Relaxed structures from a DFT study of interstitial Ni inside the layer in free-standing monolayer 2H-WS2

They can include metastable forms and reference structures, such as a clean host or a free molecule. Learned potentials proposed many of the starting structures, and made any amorphous part.

A slab (NiS72W36, charge +2), relaxed in HSE06:
109
Lattice="18.9535 0 0 -9.4768 16.4142 0 0 0 19" pbc="T T F"
S 3.159 1.824 7.438
S 6.318 1.826 7.413
S 9.477 1.827 7.402
S 12.637 1.826 7.413
S 15.795 1.824 7.438
S -1.582 4.566 7.425
S 1.582 4.566 7.425
S 4.741 4.558 7.413
S 7.899 4.56 7.403
S 11.056 4.56 7.403
S 14.214 4.558 7.413
S -3.161 7.298 7.403
S 0 7.298 7.404
S 3.162 7.298 7.402
S 6.321 7.294 7.402
S 9.478 7.294 7.403
S 12.634 7.294 7.403
S -4.737 10.028 7.403
S -1.579 10.031 7.397
S 1.58 10.031 7.397
S 4.738 10.028 7.402
S 7.901 10.03 7.413
S 11.055 10.03 7.413
S -6.312 12.761 7.425
S -3.156 12.765 7.404
S 0 12.766 7.397
S 3.157 12.765 7.403
S 6.314 12.761 7.425
S 9.477 12.767 7.438
S -4.731 15.501 7.425
S -1.576 15.503 7.402
S 1.577 15.503 7.402
S 4.732 15.501 7.425
S 0 1.826 7.473
S -7.896 15.501 7.473
S 7.897 15.502 7.473
W 0.001 0.002 9.034
W 3.185 0 8.999
W 6.333 0.001 8.969
W 9.477 0.002 8.96
W 12.621 0.001 8.969
W 15.769 0 8.999
W 4.744 2.739 8.98
W 7.901 2.738 8.964
W 11.053 2.738 8.964
W 14.211 2.739 8.98
W -1.593 2.759 8.999
W 1.594 2.759 8.999
W -3.166 5.484 8.97
W 0.001 5.487 8.975
W 3.167 5.484 8.969
W 6.322 5.473 8.964
W 9.477 5.471 8.962
W 12.632 5.473 8.964
W -4.739 8.206 8.961
W -1.58 8.212 8.96
W 1.581 8.212 8.959
W 4.74 8.206 8.96
W 7.898 8.203 8.964
W 11.057 8.203 8.964
W -6.311 10.93 8.97
W -3.155 10.94 8.96
W 0.001 10.943 8.956
W 3.156 10.94 8.959
W 6.312 10.93 8.969
W 9.477 10.937 8.98
W -7.883 13.655 8.999
W -4.725 13.671 8.975
W -1.575 13.677 8.959
W 1.576 13.677 8.959
W 4.726 13.671 8.975
W 7.884 13.655 8.998
S 3.179 1.835 10.546
S 6.334 1.826 10.528
S 9.477 1.824 10.522
S 12.621 1.825 10.528
S 15.775 1.835 10.546
S -1.59 4.601 10.535
S 1.592 4.601 10.535
S 4.748 4.572 10.528
S 7.901 4.562 10.522
S 11.053 4.561 10.523
S 14.206 4.572 10.528
S -3.161 7.308 10.523
S 0.001 7.315 10.524
S 3.162 7.308 10.522
S 6.319 7.295 10.522
S 9.477 7.291 10.523
S 12.636 7.295 10.523
S -4.728 10.022 10.523
S -1.575 10.033 10.518
S 1.577 10.033 10.517
S 4.729 10.022 10.522
S 7.892 10.017 10.528
S 11.063 10.017 10.528
S -6.287 12.736 10.536
S 6.288 12.736 10.535
S 9.477 12.744 10.546
S -3.141 12.757 10.524
S 0.001 12.763 10.517
S 3.143 12.757 10.523
S -4.696 15.492 10.535
S -1.566 15.498 10.522
S 1.567 15.498 10.522
S 4.697 15.492 10.535
S 0.001 1.903 10.552
S -7.829 15.463 10.552
S 7.83 15.463 10.552
Ni 0.001 0.002 11.603

A slab (NiS72W36, charge +1, net moment 1 μB), relaxed in HSE06:
109
Lattice="18.9535 0 0 -9.4768 16.4142 0 0 0 19" pbc="T T F"
S 3.155 1.823 7.33
S 6.312 1.826 7.315
S 9.473 1.825 7.306
S 12.633 1.825 7.311
S 15.789 1.824 7.323
S -1.583 4.558 7.317
S 1.579 4.553 7.322
S 4.735 4.556 7.315
S 7.893 4.559 7.306
S 11.052 4.56 7.303
S 14.211 4.559 7.308
S -3.161 7.296 7.302
S 0 7.292 7.308
S 3.158 7.294 7.308
S 6.316 7.294 7.306
S 9.473 7.295 7.303
S 12.632 7.295 7.301
S -4.741 10.032 7.302
S -1.58 10.032 7.302
S 1.581 10.033 7.305
S 4.739 10.033 7.308
S 7.896 10.031 7.311
S 11.051 10.031 7.308
S -6.323 12.767 7.317
S -3.163 12.771 7.308
S 0 12.77 7.305
S 3.165 12.772 7.313
S 6.324 12.771 7.325
S 9.473 12.765 7.323
S -4.745 15.508 7.323
S -1.582 15.505 7.308
S 1.58 15.505 7.308
S 4.744 15.509 7.325
S -0.003 1.82 7.352
S -7.904 15.505 7.352
S 7.903 15.508 7.356
W 0.001 0.003 8.902
W 3.168 0.007 8.897
W 6.321 0.002 8.873
W 9.475 0.002 8.865
W 12.629 0.004 8.873
W 15.783 0.018 8.896
W 1.589 2.743 8.897
W 4.739 2.738 8.882
W 7.896 2.738 8.867
W 11.051 2.739 8.865
W 14.206 2.741 8.876
W 17.352 2.746 8.888
W -0.003 5.474 8.874
W 3.16 5.476 8.873
W 6.317 5.472 8.867
W 9.474 5.472 8.863
W 12.63 5.473 8.862
W 15.787 5.478 8.867
W -1.582 8.209 8.862
W 1.579 8.209 8.865
W 4.738 8.208 8.865
W 7.895 8.204 8.865
W 11.053 8.204 8.862
W 14.212 8.207 8.86
W -3.16 10.943 8.862
W -0.001 10.944 8.862
W 3.159 10.944 8.867
W 6.316 10.939 8.873
W 9.475 10.935 8.876
W 12.636 10.937 8.867
W -4.739 13.678 8.875
W -1.58 13.68 8.865
W 1.578 13.681 8.867
W 4.739 13.681 8.88
W 7.905 13.663 8.896
W 11.053 13.657 8.888
S 6.326 1.826 10.433
S 9.474 1.826 10.425
S 12.622 1.829 10.43
S 15.773 1.842 10.449
S -1.593 4.582 10.434
S 1.584 4.581 10.438
S 4.742 4.569 10.433
S 7.898 4.562 10.425
S 11.051 4.563 10.422
S 14.205 4.571 10.427
S -3.164 7.303 10.421
S -0.003 7.304 10.425
S 3.158 7.303 10.426
S 6.316 7.296 10.425
S 9.475 7.293 10.422
S 12.633 7.296 10.42
S -4.736 10.026 10.421
S -1.58 10.032 10.42
S 1.577 10.033 10.422
S 4.733 10.027 10.427
S 7.893 10.02 10.43
S 11.059 10.02 10.427
S -6.306 12.747 10.434
S 9.48 12.743 10.448
S -3.155 12.763 10.425
S -0.001 12.766 10.422
S 3.153 12.765 10.429
S 6.308 12.75 10.44
S -4.719 15.498 10.439
S -1.575 15.501 10.426
S 1.572 15.503 10.427
S 4.717 15.505 10.44
S 3.17 1.832 10.452
S -0.016 1.894 10.466
S -7.846 15.457 10.466
S 7.849 15.477 10.473
Ni 0.025 0.017 11.699

A slab (NiS72W36, charge +1, net moment 1 μB), relaxed in HSE06:
109
Lattice="18.9535 0 0 -9.4768 16.4142 0 0 0 19" pbc="T T F"
S -7.474 15.258 7.749
S 6.33 1.816 7.937
S 9.457 1.832 7.932
S 12.566 1.851 7.93
S 15.668 1.897 7.942
S -0.149 2.005 7.877
S 4.73 4.537 7.939
S 7.88 4.566 7.934
S 11.017 4.582 7.933
S 14.157 4.607 7.93
S -1.644 4.664 7.912
S -3.158 7.315 7.926
S 0.017 7.291 7.932
S 3.17 7.279 7.936
S 6.319 7.295 7.937
S 9.462 7.307 7.934
S 12.619 7.309 7.932
S -4.672 9.977 7.924
S -1.528 10.003 7.928
S 1.613 10.012 7.933
S 4.758 10.029 7.936
S 7.913 10.049 7.939
S 11.069 10.024 7.937
S -6.148 12.615 7.919
S -3.056 12.707 7.927
S 0.05 12.736 7.928
S 3.172 12.754 7.932
S -4.523 15.431 7.919
S -1.499 15.472 7.924
S 1.563 15.491 7.926
S 4.616 15.507 7.912
S 7.666 15.541 7.877
S 3.152 1.759 7.963
S 1.567 4.538 7.956
S 6.33 12.788 7.956
S 9.53 12.804 7.963
W 9.496 -0.002 9.495
W 12.566 0.016 9.495
W 15.587 0.029 9.495
W 18.331 0.36 9.497
W 1.517 2.706 9.497
W 4.734 2.71 9.496
W 7.889 2.742 9.495
W 11.01 2.759 9.495
W 14.118 2.792 9.495
W 17.245 2.901 9.495
W -0.028 5.483 9.496
W 3.158 5.456 9.496
W 6.306 5.467 9.496
W 9.45 5.487 9.495
W 12.593 5.5 9.495
W 15.746 5.524 9.495
W -4.727 8.191 9.495
W -1.559 8.197 9.495
W 1.598 8.193 9.495
W 4.746 8.203 9.496
W 7.895 8.219 9.496
W 11.047 8.211 9.495
W -6.237 10.852 9.496
W -3.094 10.896 9.495
W 0.042 10.919 9.495
W 3.181 10.934 9.495
W 6.331 10.951 9.496
W 9.497 10.959 9.496
W -7.676 13.495 9.498
W -4.605 13.602 9.496
W -1.506 13.646 9.495
W 1.598 13.666 9.495
W 4.714 13.697 9.496
W 7.892 13.748 9.497
Ni -8.36 15.768 9.502
W -6.049 16.314 9.498
W -3.04 16.389 9.496
S 3.153 1.76 11.032
S 15.668 1.897 11.049
S 1.566 4.539 11.036
S 6.329 12.788 11.036
S 9.53 12.803 11.032
S 6.331 1.816 11.054
S 9.457 1.831 11.058
S 12.566 1.851 11.06
S -0.151 2.007 11.117
S 4.73 4.538 11.054
S 7.88 4.566 11.057
S 11.018 4.582 11.057
S 14.157 4.607 11.06
S -1.645 4.664 11.079
S -3.158 7.315 11.064
S 0.017 7.291 11.059
S 3.17 7.279 11.055
S 6.319 7.295 11.055
S 9.463 7.307 11.057
S 12.619 7.308 11.058
S -4.671 9.976 11.067
S -1.528 10.003 11.062
S 1.613 10.012 11.057
S 4.758 10.029 11.055
S 7.912 10.049 11.054
S 11.07 10.023 11.054
S -6.147 12.613 11.074
S -3.055 12.707 11.064
S 0.05 12.736 11.062
S 3.171 12.754 11.059
S -4.52 15.431 11.074
S -1.499 15.472 11.067
S 1.563 15.491 11.064
S 4.615 15.507 11.079
S 7.664 15.541 11.116
S -7.469 15.255 11.251

A slab (NiS72W36, charge +2), relaxed in HSE06:
109
Lattice="18.9535 0 0 -9.4768 16.4142 0 0 0 19" pbc="T T F"
S -7.479 15.259 7.76
S 6.338 1.815 7.935
S 9.457 1.83 7.933
S 12.564 1.851 7.933
S 15.665 1.898 7.944
S -0.158 2.006 7.874
S 4.734 4.535 7.94
S 7.882 4.566 7.934
S 11.019 4.58 7.934
S 14.155 4.607 7.932
S -1.646 4.669 7.912
S -3.157 7.317 7.927
S 0.019 7.287 7.935
S 3.172 7.277 7.937
S 6.322 7.292 7.937
S 9.463 7.303 7.934
S 12.62 7.308 7.933
S -4.673 9.978 7.925
S -1.526 10.002 7.929
S 1.616 10.01 7.935
S 4.761 10.028 7.937
S 7.916 10.046 7.94
S 11.073 10.016 7.935
S -6.152 12.617 7.92
S -3.055 12.706 7.926
S 0.051 12.735 7.93
S 3.176 12.754 7.935
S -4.529 15.433 7.922
S -1.502 15.471 7.925
S 1.562 15.489 7.928
S 4.612 15.504 7.912
S 7.664 15.55 7.879
S 3.161 1.766 7.956
S 1.571 4.528 7.962
S 6.341 12.789 7.961
S 9.528 12.791 7.956
W 12.565 0.015 9.498
W 15.577 0.027 9.499
W 18.306 0.383 9.502
W 1.532 2.686 9.499
W 4.745 2.704 9.498
W 7.891 2.742 9.497
W 11.009 2.757 9.498
W 14.118 2.792 9.499
W 17.242 2.911 9.499
W -0.027 5.478 9.498
W 3.161 5.454 9.498
W 6.309 5.466 9.497
W 9.453 5.484 9.497
W 12.592 5.5 9.498
W 15.745 5.525 9.498
W -4.727 8.192 9.497
W -1.558 8.197 9.497
W 1.6 8.19 9.498
W 4.75 8.2 9.498
W 7.897 8.216 9.497
W 11.047 8.207 9.497
W -6.241 10.851 9.497
W -3.095 10.897 9.497
W 0.044 10.917 9.497
W 3.184 10.933 9.498
W 6.335 10.949 9.498
W 9.507 10.951 9.498
W -7.685 13.496 9.498
W -4.604 13.599 9.497
W -1.508 13.645 9.497
W 1.599 13.665 9.497
W 4.721 13.698 9.499
W 7.916 13.742 9.499
Ni -8.389 15.778 9.502
W -6.059 16.321 9.498
W -3.042 16.393 9.497
W 0.019 16.411 9.497
S 3.162 1.766 11.041
S 1.571 4.529 11.035
S 6.341 12.788 11.036
S 9.529 12.79 11.041
S 6.339 1.814 11.06
S 9.457 1.829 11.062
S 12.563 1.851 11.064
S 15.664 1.899 11.054
S -0.158 2.008 11.127
S 4.734 4.535 11.055
S 7.883 4.566 11.06
S 11.019 4.58 11.061
S 14.155 4.608 11.064
S -1.646 4.67 11.085
S -3.158 7.318 11.067
S 0.019 7.288 11.061
S 3.173 7.278 11.059
S 6.322 7.292 11.058
S 9.463 7.303 11.06
S 12.62 7.308 11.062
S -4.673 9.978 11.068
S -1.527 10.003 11.064
S 1.615 10.01 11.06
S 4.761 10.027 11.058
S 7.916 10.045 11.055
S 11.074 10.016 11.06
S -6.15 12.616 11.074
S -3.055 12.706 11.067
S 0.05 12.735 11.064
S 3.175 12.754 11.061
S -4.527 15.432 11.072
S -1.502 15.471 11.068
S 1.561 15.489 11.067
S 4.611 15.504 11.085
S 7.662 15.548 11.121
S -7.473 15.256 11.24

A slab (NiS72W36), relaxed in HSE06:
109
Lattice="18.9535 0 0 -9.4768 16.4142 0 0 0 19" pbc="T T F"
S 6.316 1.825 7.45
S 9.477 1.825 7.446
S 12.638 1.825 7.449
S 4.739 4.557 7.449
S 7.898 4.559 7.447
S 11.057 4.559 7.446
S 14.216 4.557 7.449
S -3.159 7.295 7.445
S 0.001 7.293 7.446
S 3.16 7.295 7.445
S 6.319 7.295 7.446
S 9.477 7.295 7.446
S 12.636 7.295 7.446
S -4.738 10.031 7.445
S -1.579 10.031 7.444
S 1.58 10.031 7.444
S 4.739 10.031 7.445
S 7.9 10.032 7.449
S 11.055 10.032 7.449
S -3.161 12.768 7.446
S 0 12.767 7.444
S 3.162 12.768 7.446
S -1.579 15.503 7.445
S 1.58 15.503 7.445
S 0.001 1.815 7.477
S 3.159 1.823 7.459
S 15.796 1.823 7.459
S -1.579 4.556 7.453
S 1.58 4.556 7.453
S -6.32 12.768 7.453
S 6.321 12.768 7.452
S 9.477 12.768 7.459
S -7.904 15.507 7.477
S -4.741 15.504 7.453
S 4.742 15.504 7.452
S 7.906 15.507 7.477
W 0.001 0 9.027
W 3.168 0.006 9.021
W 6.322 0 9.006
W 9.477 0 9.003
W 12.633 0 9.006
W 15.786 0.006 9.02
W 1.59 2.74 9.02
W 4.741 2.737 9.013
W 7.899 2.736 9.005
W 11.056 2.736 9.005
W 14.213 2.737 9.013
W 17.365 2.74 9.021
W -3.16 5.474 9.006
W 0.001 5.473 9.009
W 3.161 5.474 9.006
W 6.319 5.472 9.005
W 9.477 5.471 9.005
W 12.635 5.472 9.005
W -4.738 8.207 9.003
W -1.579 8.208 9.002
W 1.58 8.208 9.003
W 4.739 8.207 9.003
W 7.898 8.206 9.005
W 11.057 8.206 9.005
W -6.315 10.94 9.006
W -3.158 10.942 9.003
W 0.001 10.943 9.002
W 3.159 10.942 9.003
W 6.317 10.94 9.006
W 9.477 10.94 9.013
W -4.737 13.678 9.009
W -1.578 13.678 9.003
W 1.579 13.678 9.003
W 4.738 13.678 9.009
W 7.899 13.668 9.02
W 11.056 13.668 9.021
S 3.167 1.828 10.578
S 6.324 1.824 10.566
S 9.477 1.823 10.562
S 12.631 1.824 10.566
S 15.788 1.828 10.578
S 0.001 1.893 10.622
S -1.584 4.572 10.569
S 1.586 4.572 10.569
S 4.742 4.564 10.566
S 7.899 4.56 10.563
S 11.056 4.56 10.563
S 14.213 4.564 10.565
S -3.159 7.299 10.562
S 0.001 7.3 10.562
S 3.16 7.299 10.562
S 6.318 7.296 10.562
S 9.477 7.294 10.563
S 12.637 7.295 10.562
S -4.735 10.029 10.562
S -1.578 10.031 10.56
S 1.579 10.031 10.56
S 4.736 10.029 10.562
S 7.895 10.026 10.566
S 11.059 10.026 10.566
S -6.309 12.756 10.569
S -3.155 12.764 10.563
S 0.001 12.765 10.56
S 3.156 12.764 10.562
S 6.31 12.756 10.569
S 9.477 12.758 10.578
S -7.837 15.468 10.622
S -4.724 15.501 10.569
S -1.575 15.501 10.562
S 1.577 15.501 10.562
S 4.726 15.501 10.569
S 7.838 15.468 10.621
Ni 0 0 11.556

A slab (NiS72W36, net moment 2 μB), relaxed in HSE06:
109
Lattice="18.9535 0 0 -9.4768 16.4142 0 0 0 19" pbc="T T F"
S 9.474 1.827 7.248
S 7.894 4.561 7.248
S 11.053 4.562 7.245
S 14.212 4.561 7.248
S -3.16 7.298 7.245
S 0 7.294 7.25
S 6.315 7.297 7.248
S 9.474 7.297 7.245
S 12.634 7.298 7.244
S -4.74 10.035 7.246
S -1.58 10.035 7.246
S 1.581 10.035 7.249
S 11.052 10.033 7.248
S -3.163 12.773 7.25
S 0.001 12.772 7.249
S -0.001 1.817 7.275
S 3.154 1.825 7.267
S 6.312 1.828 7.254
S 12.634 1.828 7.251
S 15.792 1.826 7.259
S -1.582 4.556 7.256
S 1.579 4.552 7.262
S 4.736 4.558 7.254
S 3.158 7.296 7.251
S 4.74 10.036 7.251
S 7.897 10.034 7.251
S -6.325 12.772 7.256
S 3.166 12.775 7.255
S 6.328 12.776 7.265
S 9.474 12.769 7.259
S -7.907 15.511 7.275
S -4.748 15.512 7.262
S -1.583 15.507 7.251
S 1.581 15.507 7.251
S 4.748 15.512 7.264
S 7.908 15.512 7.281
W 0.003 0.006 8.839
W 3.156 0.009 8.83
W 6.318 0.005 8.813
W 9.476 0.004 8.808
W 12.633 0.006 8.813
W 15.795 0.021 8.828
W 1.583 2.734 8.83
W 4.739 2.74 8.817
W 7.896 2.739 8.808
W 11.052 2.74 8.806
W 14.208 2.743 8.812
W 17.36 2.737 8.82
W -0.002 5.473 8.814
W 3.16 5.475 8.813
W 6.317 5.475 8.808
W 9.474 5.474 8.804
W 12.632 5.476 8.803
W 15.789 5.477 8.807
W -4.74 8.21 8.802
W -1.58 8.21 8.804
W 1.579 8.21 8.807
W 4.738 8.21 8.808
W 7.896 8.207 8.806
W 11.055 8.207 8.804
W -3.16 10.946 8.804
W 0 10.947 8.805
W 3.16 10.947 8.809
W 6.318 10.943 8.813
W 9.476 10.939 8.812
W 12.635 10.941 8.807
W -4.741 13.682 8.814
W -1.58 13.682 8.807
W 1.58 13.683 8.809
W 4.742 13.685 8.82
W 7.912 13.675 8.828
W 11.048 13.672 8.82
S 3.168 1.833 10.392
S 6.322 1.829 10.372
S 9.475 1.828 10.366
S 12.627 1.832 10.369
S 15.778 1.843 10.388
S -0.011 1.867 10.422
S -1.588 4.573 10.371
S 1.58 4.573 10.376
S 4.742 4.566 10.372
S 7.898 4.564 10.365
S 11.053 4.565 10.363
S 14.207 4.569 10.366
S -3.162 7.302 10.362
S -0.002 7.302 10.366
S 3.158 7.301 10.367
S 6.317 7.298 10.366
S 9.476 7.296 10.363
S 12.634 7.298 10.362
S -4.738 10.031 10.363
S -1.58 10.034 10.362
S 1.578 10.035 10.365
S 4.736 10.032 10.368
S 7.897 10.026 10.369
S 11.057 10.025 10.366
S 9.481 12.749 10.388
S -6.314 12.759 10.371
S -3.158 12.767 10.366
S -0.001 12.769 10.365
S 3.157 12.77 10.37
S 6.316 12.761 10.376
S -7.869 15.477 10.422
S -4.729 15.502 10.376
S -1.578 15.504 10.367
S 1.576 15.506 10.368
S 4.729 15.509 10.376
S 7.872 15.492 10.426
Ni 0.032 0.022 11.756

A slab (NiS72W36, charge +1, net moment 1 μB), relaxed in HSE06:
109
Lattice="18.9535 0 0 -9.4768 16.4142 0 0 0 19" pbc="T T F"
S 3.163 1.823 7.324
S 6.319 1.824 7.312
S 9.479 1.824 7.307
S 12.64 1.825 7.315
S 15.797 1.822 7.331
S -1.581 4.552 7.323
S 1.582 4.557 7.317
S 4.741 4.557 7.309
S 7.9 4.558 7.304
S 11.059 4.558 7.307
S 14.217 4.555 7.315
S -3.16 7.293 7.309
S -0.001 7.291 7.309
S 3.16 7.295 7.303
S 6.32 7.294 7.302
S 9.479 7.293 7.304
S 12.637 7.293 7.307
S -4.74 10.032 7.309
S -1.582 10.032 7.306
S 1.579 10.031 7.303
S 4.739 10.03 7.303
S 7.901 10.03 7.309
S 11.056 10.03 7.312
S -6.326 12.77 7.326
S -3.167 12.771 7.314
S -0.002 12.769 7.306
S 3.162 12.77 7.309
S 6.321 12.766 7.317
S 9.479 12.764 7.324
S -4.746 15.508 7.326
S -1.581 15.504 7.309
S 1.581 15.504 7.308
S 4.744 15.507 7.323
S 0.001 1.819 7.353
S -7.904 15.506 7.357
S 7.902 15.504 7.353
W -0.003 0.002 8.903
W 3.169 0.017 8.897
W 6.323 0.002 8.874
W 9.477 0.001 8.866
W 12.631 0.001 8.873
W 15.784 0.006 8.898
W 1.6 2.745 8.889
W 4.746 2.74 8.877
W 7.901 2.737 8.866
W 11.056 2.737 8.868
W 14.213 2.737 8.883
W 17.363 2.742 8.898
W -3.161 5.475 8.873
W 0.001 5.473 8.875
W 3.165 5.477 8.867
W 6.322 5.472 8.863
W 9.478 5.47 8.863
W 12.635 5.471 8.868
W -4.739 8.206 8.866
W -1.58 8.208 8.865
W 1.58 8.208 8.863
W 4.74 8.206 8.861
W 7.899 8.203 8.863
W 11.057 8.203 8.866
W -3.16 10.943 8.867
W -0.001 10.943 8.863
W 3.159 10.942 8.863
W 6.316 10.935 8.867
W 9.477 10.934 8.877
W 12.636 10.937 8.874
W -4.741 13.68 8.881
W -1.58 13.68 8.867
W 1.578 13.679 8.865
W 4.738 13.677 8.875
W 7.899 13.656 8.889
W 11.047 13.662 8.897
S 3.179 1.841 10.449
S 6.33 1.828 10.431
S 9.478 1.824 10.426
S 12.626 1.824 10.433
S -1.585 4.58 10.439
S 1.592 4.581 10.435
S 4.747 4.57 10.427
S 7.901 4.561 10.423
S 11.054 4.561 10.426
S 14.21 4.567 10.433
S -3.16 7.302 10.427
S 0.002 7.303 10.425
S 3.162 7.302 10.422
S 6.319 7.295 10.421
S 9.477 7.291 10.423
S 12.636 7.294 10.426
S -4.735 10.026 10.428
S -1.578 10.032 10.423
S 1.579 10.031 10.421
S 4.734 10.025 10.422
S 7.893 10.018 10.427
S 11.059 10.019 10.431
S -6.31 12.749 10.44
S 6.305 12.745 10.435
S 9.472 12.741 10.449
S -3.155 12.764 10.43
S 0 12.765 10.423
S 3.153 12.761 10.425
S -4.719 15.504 10.44
S -1.574 15.502 10.428
S 1.574 15.5 10.427
S 4.717 15.497 10.439
S 15.782 1.831 10.453
S 0.014 1.893 10.467
S -7.851 15.476 10.474
S 7.844 15.456 10.467
Ni 18.926 0.016 11.698

A slab (NiS72W36), relaxed in HSE06:
109
Lattice="18.9535 0 0 -9.4768 16.4142 0 0 0 19" pbc="T T F"
S -7.47 15.254 7.73
S 6.323 1.816 7.939
S 9.456 1.831 7.931
S 12.569 1.849 7.928
S 15.675 1.892 7.939
S -0.147 1.994 7.871
S 4.724 4.537 7.937
S 7.877 4.565 7.934
S 11.017 4.581 7.932
S 14.159 4.604 7.928
S -1.641 4.656 7.912
S -3.156 7.311 7.924
S 0.016 7.292 7.929
S 3.168 7.279 7.935
S 6.316 7.295 7.937
S 9.461 7.309 7.934
S 12.619 7.308 7.931
S -4.669 9.973 7.922
S -1.527 10.002 7.926
S 1.612 10.012 7.931
S 4.757 10.031 7.935
S 11.065 10.029 7.939
S 7.909 10.053 7.937
S -6.146 12.612 7.918
S -3.055 12.706 7.926
S 0.051 12.735 7.926
S 3.17 12.754 7.929
S -4.52 15.43 7.918
S -1.496 15.471 7.922
S 1.567 15.491 7.924
S 4.625 15.507 7.911
S 7.678 15.545 7.871
S 3.138 1.751 7.969
S 1.56 4.542 7.95
S 6.324 12.792 7.95
S 9.529 12.818 7.968
W 12.572 0.014 9.492
W 15.604 0.029 9.491
W 18.375 0.336 9.491
W 1.485 2.715 9.493
W 4.723 2.713 9.495
W 7.887 2.741 9.494
W 11.012 2.757 9.493
W 14.123 2.788 9.492
W 17.253 2.887 9.491
W -0.028 5.487 9.493
W 3.153 5.455 9.494
W 6.302 5.467 9.494
W 9.448 5.487 9.494
W 12.594 5.498 9.493
W 15.749 5.519 9.492
W -4.726 8.188 9.493
W -1.559 8.197 9.493
W 1.596 8.194 9.494
W 4.742 8.204 9.494
W 7.893 8.222 9.494
W 11.046 8.212 9.494
W -6.232 10.849 9.494
W -3.093 10.894 9.493
W 0.041 10.919 9.493
W 3.178 10.935 9.493
W 6.329 10.955 9.494
W 9.488 10.966 9.494
W -7.673 13.485 9.496
W -4.604 13.6 9.494
W -1.504 13.645 9.493
W 1.599 13.665 9.493
W 4.711 13.695 9.492
W 7.87 13.769 9.493
Ni -8.321 15.743 9.503
W -6.041 16.315 9.496
W -3.036 16.385 9.494
W 0.022 16.412 9.493
S 3.137 1.752 11.021
S 6.324 1.816 11.049
S 15.675 1.892 11.044
S 1.559 4.542 11.037
S 11.066 10.028 11.049
S 6.323 12.793 11.036
S 9.527 12.818 11.021
S 9.457 1.831 11.055
S 12.57 1.849 11.056
S -0.15 1.993 11.114
S 4.724 4.537 11.052
S 7.877 4.565 11.054
S 11.018 4.581 11.054
S 14.16 4.603 11.056
S -1.642 4.654 11.072
S -3.156 7.31 11.061
S 0.015 7.292 11.057
S 3.167 7.279 11.053
S 6.316 7.296 11.051
S 9.461 7.308 11.054
S 12.619 7.307 11.055
S -4.669 9.972 11.064
S -1.527 10.002 11.06
S 1.612 10.012 11.055
S 4.756 10.031 11.052
S 7.909 10.053 11.051
S -6.145 12.61 11.071
S -3.054 12.705 11.061
S 0.051 12.735 11.06
S 3.17 12.755 11.057
S -4.517 15.43 11.071
S -1.495 15.47 11.064
S 1.568 15.491 11.061
S 4.625 15.508 11.072
S 7.677 15.548 11.113
S -7.463 15.25 11.27

A slab (NiS72W36, charge +2), relaxed in r2SCAN+rVV10:
109
Lattice="19.0199 0 0 -9.5099 16.4717 0 0 0 19" pbc="T T F"
S -7.521 15.322 7.738
S 6.358 1.822 7.932
S 9.489 1.837 7.93
S 12.61 1.857 7.929
S 15.726 1.901 7.939
S -0.149 2.009 7.86
S 4.747 4.551 7.937
S 7.909 4.583 7.931
S 11.058 4.596 7.93
S 14.206 4.623 7.928
S -1.65 4.684 7.907
S -3.17 7.343 7.924
S 0.016 7.316 7.93
S 3.181 7.306 7.933
S 6.342 7.318 7.933
S 9.494 7.329 7.931
S 12.663 7.334 7.929
S -4.695 10.016 7.923
S -1.537 10.042 7.927
S 1.617 10.047 7.932
S 4.773 10.064 7.934
S 7.941 10.082 7.936
S 11.109 10.052 7.931
S -6.183 12.668 7.917
S -3.073 12.755 7.924
S 0.046 12.782 7.927
S 3.184 12.8 7.931
S -4.555 15.491 7.92
S -1.511 15.529 7.923
S 1.567 15.545 7.925
S 4.631 15.558 7.907
S 7.702 15.599 7.869
S 3.165 1.776 7.952
S 1.575 4.55 7.956
S 6.358 12.832 7.954
S 9.555 12.839 7.951
W 12.611 0.016 9.498
W 15.638 0.021 9.497
W 18.377 0.387 9.496
W 1.529 2.702 9.498
W 4.759 2.714 9.498
W 7.918 2.754 9.499
W 11.047 2.767 9.499
W 14.173 2.799 9.498
W 17.311 2.921 9.497
W -0.028 5.5 9.498
W 3.171 5.476 9.498
W 6.328 5.485 9.499
W 9.487 5.503 9.499
W 12.636 5.52 9.499
W 15.8 5.543 9.498
W -4.746 8.221 9.499
W -1.567 8.229 9.499
W 1.602 8.221 9.499
W 4.765 8.229 9.499
W 7.922 8.246 9.499
W 11.083 8.236 9.499
W -6.269 10.894 9.498
W -3.111 10.938 9.499
W 0.04 10.958 9.499
W 3.191 10.973 9.499
W 6.354 10.987 9.499
W 9.536 10.99 9.498
W -7.725 13.541 9.499
W -4.629 13.651 9.499
W -1.519 13.696 9.499
W 1.601 13.714 9.499
W 4.735 13.745 9.499
W 7.934 13.793 9.498
Ni -8.41 15.822 9.501
W -6.087 16.389 9.499
W -3.058 16.452 9.499
W 0.017 16.47 9.499
S 3.165 1.777 11.045
S 1.575 4.55 11.041
S 6.358 12.832 11.042
S 9.554 12.839 11.046
S 6.358 1.822 11.066
S 9.489 1.837 11.068
S 12.61 1.857 11.068
S 15.727 1.901 11.056
S -0.149 2.008 11.134
S 4.747 4.551 11.06
S 7.909 4.583 11.066
S 11.059 4.596 11.067
S 14.206 4.622 11.068
S -1.65 4.683 11.089
S -3.17 7.343 11.072
S 0.016 7.315 11.067
S 3.181 7.306 11.064
S 6.342 7.318 11.064
S 9.494 7.329 11.066
S 12.663 7.334 11.068
S -4.695 10.016 11.074
S -1.537 10.041 11.071
S 1.617 10.047 11.066
S 4.774 10.064 11.064
S 7.941 10.082 11.061
S 11.109 10.052 11.065
S -6.182 12.667 11.08
S -3.073 12.755 11.073
S 0.046 12.782 11.071
S 3.184 12.8 11.067
S -4.554 15.491 11.078
S -1.511 15.529 11.075
S 1.567 15.545 11.073
S 4.632 15.559 11.089
S 7.702 15.599 11.125
S -7.518 15.321 11.262
